Relaxed surfaces of CoTe3 (P21/c)

Miller indices refer to the conventional cell with roughly a = 8.9 Å, b = 6.3 Å, c = 14.0 Å, beta = 108.4°. A slab's termination, or an adsorbate's site, needn't be the most stable one. Unless it was free, the lattice is the bulk crystal's, which may come from another functional.

A (100) slab (16 Co and 48 Te atoms), relaxed in r2SCAN+rVV10:
64
Lattice="6.3649 0 0 0 14.186 0 0 0 28.9539" pbc="T T F"
Te 4.251 6.225 6.98
Te 5.297 13.318 6.98
Te 1.031 1.218 7.221
Te 0.52 4.755 7.158
Te 2.151 8.311 7.221
Te 2.662 11.848 7.158
Co 3.202 0.098 7.81
Te 4.157 2.439 7.785
Co 6.345 7.191 7.81
Te 5.391 9.532 7.785
Co 0.093 2.906 8.952
Co 3.09 9.999 8.952
Te 2.453 3.291 9.942
Te 0.729 10.384 9.942
Te 0.848 6.862 10.038
Te 2.335 13.955 10.038
Te 5.556 1.126 10.534
Te 3.992 8.219 10.534
Te 5.631 4.574 10.632
Te 3.916 11.667 10.632
Co 3.201 1.494 11.644
Co 6.346 8.587 11.644
Te 0.868 1.819 12.706
Te 2.297 5.302 12.702
Te 2.314 8.912 12.706
Te 0.885 12.395 12.702
Co 0.075 4.238 13.046
Co 3.107 11.331 13.046
Te 5.617 6.709 13.335
Te 3.93 13.802 13.335
Te 4.034 3.2 13.425
Te 5.513 10.293 13.425
Te 0.852 3.893 15.529
Te 2.331 10.986 15.529
Te 2.435 0.384 15.619
Te 0.748 7.477 15.619
Co 3.258 2.855 15.908
Co 6.29 9.948 15.908
Te 4.05 5.274 16.248
Te 5.497 12.367 16.248
Te 5.48 1.791 16.251
Te 4.068 8.884 16.251
Co 0.019 5.599 17.31
Co 3.163 12.692 17.31
Te 2.449 2.519 18.322
Te 0.734 9.612 18.322
Te 2.373 5.967 18.42
Te 0.809 13.06 18.42
Te 4.03 0.231 18.916
Te 5.517 7.324 18.916
Te 5.636 3.802 19.012
Te 3.912 10.895 19.012
Co 3.275 4.187 20.002
Co 6.272 11.28 20.002
Co 0.02 6.995 21.144
Co 3.163 14.088 21.144
Te 0.974 4.654 21.169
Te 2.208 11.747 21.169
Te 4.214 5.875 21.733
Te 5.334 12.968 21.733
Te 3.703 2.338 21.796
Te 5.845 9.432 21.796
Te 1.068 0.868 21.973
Te 2.114 7.961 21.973

A (102) slab (24 Co and 72 Te atoms), relaxed in r2SCAN+rVV10:
96
Lattice="6.3649 0 0 0 25.9251 0 0 0 27.594" pbc="T T F"
Te 5.111 2.862 7.232
Te 4.436 15.824 7.232
Te 1.958 1.671 7.517
Te 1.225 14.634 7.517
Te 3.719 6.335 7.765
Te 5.828 19.297 7.765
Co 2.96 3.956 8.008
Co 0.222 16.918 8.008
Te 0.586 4.931 8.319
Te 2.596 17.893 8.319
Te 1.203 7.882 8.555
Te 3.859 9.698 8.552
Te 5.595 12.899 8.608
Te 1.98 20.845 8.555
Te 5.688 22.66 8.552
Te 3.953 25.861 8.608
Co 6.098 1.071 8.694
Co 3.449 14.034 8.694
Te 2.55 11.858 9.777
Te 0.633 24.821 9.777
Co 3.172 7.663 9.996
Co 0.011 20.625 9.996
Te 3.952 3.706 10.236
Te 5.595 16.668 10.236
Te 0.724 2.29 10.615
Te 2.459 15.252 10.615
Co 6.3 4.685 10.746
Co 3.247 17.648 10.746
Te 5.559 7.182 10.818
Te 3.988 20.144 10.818
Te 2.286 5.65 11.34
Te 0.896 18.613 11.34
Te 5.551 10.619 11.64
Te 3.996 23.582 11.64
Te 2.38 9.066 12.019
Te 0.802 22.028 12.019
Co 3.217 11.53 12.3
Co 6.33 24.492 12.3
Te 5.545 0.971 12.586
Te 4.002 13.934 12.586
Co 6.343 8.535 12.93
Te 0.869 12.514 12.885
Co 3.205 21.497 12.93
Te 2.313 25.477 12.885
Te 5.602 4.352 13.222
Te 3.945 17.315 13.222
Te 2.242 2.993 13.756
Te 4.123 7.813 13.838
Te 0.941 15.956 13.756
Te 5.424 20.775 13.838
Te 0.763 6.454 14.372
Te 2.42 19.416 14.372
Co 0.022 2.271 14.664
Te 4.052 11.255 14.709
Co 3.16 15.234 14.664
Te 5.496 24.217 14.709
Te 0.82 9.835 15.008
Te 2.363 22.798 15.008
Co 0.035 12.239 15.294
Co 3.148 25.202 15.294
Te 3.985 1.74 15.575
Te 5.563 14.703 15.575
Te 0.814 0.187 15.954
Te 2.369 13.149 15.954
Te 4.079 5.156 16.254
Te 5.469 18.118 16.254
Te 0.806 3.624 16.776
Co 0.064 6.121 16.848
Te 2.377 16.587 16.776
Co 3.118 19.084 16.848
Te 5.641 8.517 16.979
Te 3.906 21.479 16.979
Te 2.413 7.101 17.358
Te 0.769 20.063 17.358
Co 3.193 3.144 17.598
Co 6.354 16.106 17.598
Te 5.732 11.91 17.817
Te 3.815 24.873 17.817
Co 0.267 9.735 18.9
Co 2.916 22.698 18.9
Te 2.506 1.108 19.042
Te 5.162 2.924 19.039
Te 2.412 10.87 18.986
Te 0.677 14.071 19.042
Te 4.385 15.886 19.039
Te 0.77 23.832 18.986
Te 5.779 5.876 19.275
Te 3.769 18.838 19.275
Co 3.405 6.85 19.586
Co 6.143 19.813 19.586
Te 2.645 4.471 19.829
Te 0.537 17.434 19.829
Te 4.407 9.135 20.077
Te 5.14 22.097 20.077
Te 1.254 7.944 20.362
Te 1.929 20.907 20.362

A (10-2) slab (16 Co and 48 Te atoms), relaxed in r2SCAN+rVV10:
64
Lattice="6.3649 0 0 0 18.8808 0 0 0 28.5422" pbc="T T F"
Te 5.038 9.364 7.606
Te 4.509 18.804 7.606
Te 1.203 6.268 8.838
Te 1.98 15.709 8.838
Te 1.003 0.261 8.875
Te 2.18 9.701 8.875
Co 0.056 8.368 9.401
Co 3.126 17.808 9.401
Te 5.911 4.161 10.065
Te 3.636 13.602 10.065
Te 4.219 1.064 10.228
Te 5.328 10.505 10.228
Te 4.23 7.262 10.324
Te 5.318 16.703 10.324
Co 6.338 0.035 11.17
Co 0.182 6.37 11.174
Co 3.209 9.475 11.17
Co 3 15.81 11.174
Te 0.887 8.659 11.819
Te 2.295 18.1 11.819
Te 0.873 2.408 11.909
Te 2.31 11.849 11.909
Te 2.503 5.562 12.021
Te 0.679 15.002 12.021
Te 4.228 2.439 13.526
Te 5.674 5.647 13.467
Te 4.025 8.751 13.452
Te 5.319 11.879 13.526
Te 3.874 15.087 13.467
Te 5.522 18.192 13.452
Co 0.078 3.28 14.269
Co 3.261 6.44 14.274
Co 3.104 12.72 14.269
Co 6.287 15.88 14.274
Te 1.046 7.28 15.016
Te 2.137 16.721 15.016
Te 0.843 0.968 15.09
Te 2.491 4.072 15.075
Te 2.34 10.408 15.09
Te 0.691 13.513 15.075
Te 5.686 4.157 16.521
Te 3.861 13.598 16.521
Te 4.055 7.311 16.634
Te 5.492 16.751 16.634
Te 4.07 1.06 16.723
Te 5.478 10.5 16.723
Co 0.027 0.244 17.372
Co 3.365 3.349 17.368
Co 3.156 9.685 17.372
Co 6.183 12.789 17.368
Te 1.047 2.457 18.218
Te 2.135 11.897 18.218
Te 1.037 8.655 18.314
Te 2.146 18.095 18.314
Te 2.729 5.558 18.478
Te 0.453 14.998 18.478
Co 3.238 1.351 19.141
Co 6.309 10.792 19.141
Te 5.362 0.018 19.667
Te 4.385 3.451 19.704
Te 4.185 9.458 19.667
Te 5.162 12.891 19.704
Te 1.856 0.355 20.936
Te 1.327 9.796 20.936

A (011) slab (16 Co and 48 Te atoms), relaxed in r2SCAN+rVV10:
64
Lattice="8.8467 0 0 4.387 14.8952 0 0 0 25.5099" pbc="T T F"
Te 9.664 8.141 6.818
Te 9.85 5.469 7.043
Te 10.253 12.699 7.515
Te 6.536 6.271 7.808
Te 6.727 3.498 8.218
Te 4.529 0.501 8.639
Te 3.34 4.608 8.572
Te 7.787 11.951 8.691
Co 8.858 6.862 8.894
Te 1.25 1.628 9.146
Co 4.458 6.785 9.132
Te 5.338 9.201 9.141
Te 4.431 12.954 9.192
Co 6.683 14.224 9.234
Co 11.01 14.19 9.346
Te 10.987 10.27 9.714
Te 2.237 7.46 10.085
Te 7.813 8.584 10.394
Te 8.848 4.846 10.519
Te 7.686 1.172 10.565
Co 2.219 3.535 10.704
Co 6.621 3.508 10.736
Te 4.394 2.282 10.899
Co 4.319 10.865 10.919
Co 8.81 10.897 10.881
Te 5.584 5.801 11.065
Te 9.791 13.198 11.261
Te 6.693 14.275 11.634
Te 6.575 11.481 12.105
Te 4.468 8.866 12.431
Te 3.262 5.058 12.509
Te 12.115 12.386 12.684
Te 1.118 2.509 12.826
Te 9.972 9.837 13.001
Te 8.766 6.029 13.079
Te 6.659 3.415 13.405
Te 6.541 0.621 13.875
Te 3.443 1.697 14.249
Te 7.65 9.095 14.445
Co 4.424 3.998 14.629
Co 8.914 4.03 14.591
Te 8.839 12.613 14.611
Co 6.613 11.387 14.774
Co 11.015 11.36 14.806
Te 5.547 13.723 14.944
Te 4.386 10.049 14.99
Te 5.421 6.311 15.116
Te 10.997 7.435 15.425
Te 2.246 4.625 15.795
Co 2.224 0.706 16.164
Co 6.551 0.671 16.276
Te 8.803 1.941 16.318
Te 7.895 5.694 16.369
Co 8.776 8.11 16.378
Te 11.984 13.267 16.364
Co 4.376 8.033 16.616
Te 5.446 2.944 16.818
Te 9.893 10.287 16.937
Te 8.704 14.394 16.871
Te 6.507 11.397 17.292
Te 6.698 8.624 17.702
Te 2.98 2.196 17.995
Te 3.384 9.427 18.467
Te 3.57 6.754 18.692

A (001) slab (16 Co and 48 Te atoms), relaxed in r2SCAN+rVV10:
64
Lattice="10.8984 0 0 3.4639 10.3333 0 0 0 27.7984" pbc="T T F"
Te 4.628 6.695 7.197
Te 6.009 9.073 7.151
Te 12.8 7.516 7.964
Te 5.793 2.462 8.126
Te 9.315 9.891 8.241
Te 2.005 4.574 8.258
Te 11.166 1.458 9.402
Te 7.501 6.584 9.381
Te 3.13 1.396 9.48
Co 3.489 6.44 9.511
Te 10.339 6.483 9.523
Co 7.125 9.154 9.465
Co 10.904 3.978 9.631
Co 7.144 1.265 9.721
Te 4.903 4.518 10.434
Te 8.494 3.297 10.499
Te 4.802 8.476 10.509
Te 12.039 9.707 10.472
Co 10.833 0.112 11.612
Co 7.134 5.295 11.6
Te 8.415 9.024 11.643
Co 3.542 2.617 11.666
Te 1.313 3.884 11.704
Te 13.037 6.577 11.665
Co 10.715 7.773 11.657
Te 5.802 1.368 11.792
Te 2.218 0.703 12.681
Te 9.415 5.86 12.702
Te 5.76 7.034 12.737
Te 9.582 1.934 12.763
Te 13.943 9.144 13.847
Te 6.797 3.98 13.85
Te 11.127 8.915 13.948
Te 3.98 3.751 13.952
Te 4.878 0.628 15.035
Te 1.344 1.859 15.118
Te 12.163 5.861 15.062
Te 8.509 7.035 15.096
Te 8.657 1.194 16.006
Co 7.208 5.123 16.141
Te 4.886 6.319 16.133
Te 5.712 9.011 16.094
Co 3.483 10.279 16.132
Co 3.626 2.45 16.186
Te 9.509 3.871 16.156
Co 10.79 7.6 16.199
Te 5.884 3.189 17.327
Te 2.223 4.419 17.289
Te 9.43 9.599 17.299
Te 13.021 8.378 17.364
Co 7.316 1.297 18.078
Co 7.02 8.917 18.168
Te 0.431 1.166 18.319
Co 10.798 3.742 18.334
Te 7.585 6.413 18.275
Co 3.537 6.456 18.288
Te 3.294 1.104 18.397
Te 10.423 6.312 18.417
Te 5.02 8.322 19.54
Te 8.609 3.004 19.558
Te 8.666 0.101 19.673
Te 5.124 5.379 19.834
Te 11.915 3.823 20.647
Te 2.397 6.2 20.601
